Relaxed surfaces of YMg2Pd5 (I4/mmm)

Miller indices refer to the conventional cell with roughly a = 4.2 Å, c = 15.2 Å. A slab's termination, or an adsorbate's site, needn't be the most stable one. Unless it was free, the lattice is the bulk crystal's, which may come from another functional.

A (114) slab (8 Mg, 20 Pd and 4 Y atoms), relaxed in r2SCAN:
32
Lattice="5.9379 0 0 2.9689 9.5365 0 0 0 22.4697" pbc="T T F"
Mg 5.937 8.814 7.568
Mg 2.969 8.912 7.63
Pd 1.54 1.605 7.787
Pd 4.397 1.604 7.788
Y 5.938 4.046 7.801
Pd 2.968 4.085 7.929
Pd 4.404 6.566 7.894
Pd 7.471 6.567 7.895
Pd 4.461 9.167 9.883
Pd 7.416 9.168 9.883
Mg 2.969 6.898 10.039
Mg 5.938 6.936 10.01
Pd 5.937 2.181 10.098
Y 2.968 2.166 10.162
Pd 1.453 4.662 10.25
Pd 4.485 4.662 10.25
Pd 4.485 7.31 12.22
Pd 7.391 7.31 12.219
Y 5.938 0.27 12.307
Pd 2.969 0.255 12.372
Mg 2.969 5.074 12.431
Mg 5.938 5.036 12.46
Pd 1.477 2.805 12.587
Pd 4.46 2.804 12.586
Pd 2.97 7.887 14.541
Pd 4.405 5.405 14.574
Pd 7.471 5.406 14.575
Pd 1.429 0.831 14.682
Pd 4.51 0.832 14.682
Y 5.938 7.926 14.669
Mg 2.969 3.06 14.839
Mg 5.938 3.158 14.901

A (114) slab with C added as an adsorbate (1 C, 16 Mg, 40 Pd and 8 Y atoms), relaxed in r2SCAN with the first 32 atoms held:
65
Lattice="2.9689 9.5365 0 -11.8757 0 0 0 0 22.4697" pbc="T T F"
Mg -5.938 8.814 6.318
Mg 0 8.814 6.318
Mg -8.907 8.912 6.38
Mg -2.969 8.912 6.38
Pd -10.336 1.605 6.537
Pd -7.478 1.604 6.538
Pd -4.398 1.605 6.537
Pd -1.541 1.604 6.538
Y -5.938 4.046 6.551
Y 0 4.046 6.551
Pd -7.471 6.566 6.644
Pd -4.405 6.567 6.645
Pd -1.533 6.566 6.644
Pd 1.533 6.567 6.645
Pd -8.907 4.085 6.679
Pd -2.97 4.085 6.679
Pd -7.415 9.167 8.633
Pd -4.46 9.168 8.633
Pd -1.477 9.167 8.633
Pd 1.478 9.168 8.633
Pd -5.938 2.181 8.848
Pd 0 2.181 8.848
Mg -8.907 6.898 8.789
Mg -5.938 6.936 8.76
Mg -2.969 6.898 8.789
Mg 0 6.936 8.76
Y -8.907 2.166 8.912
Y -2.969 2.166 8.912
Pd -10.423 4.662 9
Pd -7.391 4.662 9
Pd -4.485 4.662 9
Pd -1.453 4.662 9
Y -5.935 0.278 11.025
Pd -7.404 7.319 10.969
Pd -4.49 7.327 10.984
Pd -1.448 7.324 10.983
Pd 1.463 7.31 10.97
Pd -8.897 0.241 11.123
Pd -2.98 0.245 11.12
Y -0.003 0.291 11.064
Mg -5.945 5.033 11.205
Mg 0.004 5.022 11.198
Mg -8.905 5.067 11.168
Mg -2.971 5.073 11.18
Pd -10.379 2.806 11.348
Pd -7.42 2.791 11.361
Pd -4.46 2.798 11.36
Pd -1.496 2.81 11.354
Pd -7.498 5.447 13.322
Pd -4.421 5.441 13.324
Pd -1.504 5.423 13.32
Pd 1.539 5.434 13.318
Pd -2.963 7.773 13.31
Pd -8.914 7.938 13.309
Pd -10.432 0.873 13.444
Pd -1.45 0.879 13.447
Y -6.031 7.902 13.427
Y 0.087 7.909 13.421
Pd -7.472 0.9 13.453
Pd -4.395 0.922 13.453
Mg -8.93 3.171 13.665
Mg -5.946 3.248 13.665
Mg -2.946 3.196 13.675
Mg 0.004 3.172 13.665
C -2.957 9.491 14.1

A (114) slab with CH3 added as an adsorbate (1 C, 3 H, 16 Mg, 40 Pd and 8 Y atoms), relaxed in r2SCAN with the first 32 atoms held:
68
Lattice="2.9689 9.5365 0 -11.8757 0 0 0 0 22.4697" pbc="T T F"
Mg -5.938 8.814 6.318
Mg 0 8.814 6.318
Mg -8.907 8.912 6.38
Mg -2.969 8.912 6.38
Pd -10.336 1.605 6.537
Pd -7.478 1.604 6.538
Pd -4.398 1.605 6.537
Pd -1.541 1.604 6.538
Y -5.938 4.046 6.551
Y 0 4.046 6.551
Pd -7.471 6.566 6.644
Pd -4.405 6.567 6.645
Pd -1.533 6.566 6.644
Pd 1.533 6.567 6.645
Pd -8.907 4.085 6.679
Pd -2.97 4.085 6.679
Pd -7.415 9.167 8.633
Pd -4.46 9.168 8.633
Pd -1.477 9.167 8.633
Pd 1.478 9.168 8.633
Pd -5.938 2.181 8.848
Pd 0 2.181 8.848
Mg -8.907 6.898 8.789
Mg -5.938 6.936 8.76
Mg -2.969 6.898 8.789
Mg 0 6.936 8.76
Y -8.907 2.166 8.912
Y -2.969 2.166 8.912
Pd -10.423 4.662 9
Pd -7.391 4.662 9
Pd -4.485 4.662 9
Pd -1.453 4.662 9
Pd -7.389 7.313 10.985
Pd -4.482 7.317 10.967
Pd -1.455 7.31 10.968
Pd 1.468 7.303 10.985
Pd -8.919 0.259 11.117
Y -5.934 0.274 11.054
Pd -2.965 0.253 11.114
Y 0.007 0.273 11.069
Mg -5.936 5.041 11.21
Mg 0.003 5.034 11.203
Mg -8.906 5.062 11.173
Mg -2.972 5.075 11.175
Pd -7.417 2.804 11.324
Pd -4.462 2.809 11.328
Pd -1.48 2.813 11.332
Pd -10.411 2.775 11.367
Pd -7.469 5.435 13.313
Pd -4.401 5.429 13.327
Pd -1.539 5.431 13.319
Pd 1.537 5.433 13.317
Pd -8.967 7.926 13.288
Pd -2.971 7.903 13.298
Pd -7.338 0.869 13.41
Pd -4.505 0.854 13.429
Pd -1.459 0.874 13.413
Y -0.026 7.942 13.407
Pd -10.416 0.86 13.517
Y -5.923 7.966 13.452
Mg -8.903 3.09 13.577
Mg -2.977 3.095 13.584
Mg -5.937 3.19 13.648
Mg 0.003 3.189 13.631
C -7.32 9.126 15.296
H -7.725 8.096 15.365
H -6.28 9.094 15.673
H -10.851 0.16 16.031

A (114) slab with CH3 added as an adsorbate (1 C, 3 H, 16 Mg, 40 Pd and 8 Y atoms), relaxed in r2SCAN with the first 32 atoms held:
68
Lattice="2.9689 9.5365 0 -11.8757 0 0 0 0 22.4697" pbc="T T F"
Mg -5.938 8.814 6.318
Mg 0 8.814 6.318
Mg -8.907 8.912 6.38
Mg -2.969 8.912 6.38
Pd -10.336 1.605 6.537
Pd -7.478 1.604 6.538
Pd -4.398 1.605 6.537
Pd -1.541 1.604 6.538
Y -5.938 4.046 6.551
Y 0 4.046 6.551
Pd -7.471 6.566 6.644
Pd -4.405 6.567 6.645
Pd -1.533 6.566 6.644
Pd 1.533 6.567 6.645
Pd -8.907 4.085 6.679
Pd -2.97 4.085 6.679
Pd -7.415 9.167 8.633
Pd -4.46 9.168 8.633
Pd -1.477 9.167 8.633
Pd 1.478 9.168 8.633
Pd -5.938 2.181 8.848
Pd 0 2.181 8.848
Mg -8.907 6.898 8.789
Mg -5.938 6.936 8.76
Mg -2.969 6.898 8.789
Mg 0 6.936 8.76
Y -8.907 2.166 8.912
Y -2.969 2.166 8.912
Pd -10.423 4.662 9
Pd -7.391 4.662 9
Pd -4.485 4.662 9
Pd -1.453 4.662 9
Y -5.953 0.27 11.05
Pd -7.4 7.315 10.973
Pd -4.485 7.275 11.011
Pd -1.453 7.317 10.97
Pd 1.459 7.317 10.973
Pd -8.907 0.248 11.113
Pd -2.962 0.265 11.114
Y -0.001 0.281 11.058
Mg -5.937 5.038 11.227
Mg 0.011 5.04 11.198
Mg -8.909 5.069 11.173
Mg -2.971 5.071 11.185
Pd -10.39 2.802 11.329
Pd -4.467 2.799 11.323
Pd -1.485 2.824 11.345
Pd -7.403 2.814 11.355
Pd -7.505 5.444 13.31
Pd 1.529 5.428 13.331
Pd -1.485 5.459 13.301
Pd -8.908 7.916 13.3
Pd -2.944 7.915 13.285
Pd -4.513 0.842 13.392
Pd -10.443 0.854 13.425
Pd -7.353 0.868 13.431
Pd -1.428 0.863 13.433
Pd -4.382 5.456 13.394
Y -5.936 7.966 13.409
Y 0.02 7.963 13.418
Mg -8.889 3.083 13.596
Mg -2.997 3.096 13.587
Mg 0.013 3.172 13.632
Mg -5.907 3.218 13.689
C -4.282 4.227 15.312
H -3.463 3.611 15.72
H -5.183 3.79 15.77
H -4.154 5.188 15.819
